Relaxed structures from a DFT study of gaseous HfCl; name: hafnium monochloride

They can include metastable forms and fragments. An ion may have rearranged or come apart. Learned potentials proposed many of the starting structures.

The neutral form of HfCl (1 Cl and 1 Hf atoms, doublet), relaxed in ωB97X-D3(BJ):
2
pbc="F F F"
Hf -0.025 -0.42 -1.076
Cl 0.025 0.42 1.076

The cation of HfCl (1 Cl and 1 Hf atoms, charge +1, singlet), relaxed in ωB97X-D3(BJ):
2
pbc="F F F"
Hf -0.008 -0.378 -1.036
Cl 0.008 0.378 1.036

The anion of HfCl (1 Cl and 1 Hf atoms, charge -1, triplet), relaxed in ωB97X-D3(BJ):
2
pbc="F F F"
Hf -0.032 -0.435 -1.144
Cl 0.032 0.435 1.144
